Relaxed crystal structures

YPt3 (Pm-3m), relaxed in r2SCAN:
{"group": "Pm-3m", "cell": {"a": 4.096}, "sites": [["Pt", "3c", 0, 0.5, 0.5], ["Y", "1a", 0, 0, 0]]}

LiPt2Zn (I4/mmm), relaxed in r2SCAN:
{"group": "I4/mmm", "cell": {"a": 3.957, "c": 6.972}, "sites": [["Li", "2a", 0, 0, 0], ["Zn", "2b", 0, 0, 0.5], ["Pt", "4d", 0, 0.5, 0.25]]}

LiPt2Zn (Fm-3m), relaxed in r2SCAN:
{"group": "Fm-3m", "cell": {"a": 5.977}, "sites": [["Li", "4a", 0, 0, 0], ["Zn", "4b", 0.5, 0.5, 0.5], ["Pt", "8c", 0.25, 0.25, 0.25]]}

LiPt2Cd (Fm-3m), relaxed in r2SCAN:
{"group": "Fm-3m", "cell": {"a": 6.267}, "sites": [["Li", "4a", 0, 0, 0], ["Cd", "4b", 0.5, 0.5, 0.5], ["Pt", "8c", 0.25, 0.25, 0.25]]}

LiPt2Cd (P4/mmm), relaxed in r2SCAN:
{"group": "P4/mmm", "cell": {"a": 2.929, "c": 6.942}, "sites": [["Li", "1a", 0, 0, 0], ["Cd", "1b", 0, 0, 0.5], ["Pt", "2h", 0.5, 0.5, 0.22]]}

LiPt (Pm-3m), relaxed in r2SCAN:
{"group": "Pm-3m", "cell": {"a": 2.923}, "sites": [["Li", "1a", 0, 0, 0], ["Pt", "1b", 0.5, 0.5, 0.5]]}

LiPt2Zn (R3m), relaxed in r2SCAN:
{"group": "R3m", "cell": {"a": 2.799, "c": 25.11}, "sites": [["Li", "3a", 0, 0, 0], ["Zn", "3a", 0, 0, 0.1667], ["Pt", "3a", 0, 0, 0.751], ["Pt", "3a", 0, 0, 0.5824]]}

LaPt3 (Pm-3m), relaxed in r2SCAN:
{"group": "Pm-3m", "cell": {"a": 4.214}, "sites": [["Pt", "3c", 0, 0.5, 0.5], ["La", "1a", 0, 0, 0]]}

LiPt2Zn (P4/mmm), relaxed in r2SCAN:
{"group": "P4/mmm", "cell": {"a": 3.954, "c": 3.49}, "sites": [["Li", "1a", 0, 0, 0], ["Zn", "1c", 0.5, 0.5, 0], ["Pt", "2e", 0, 0.5, 0.5]]}
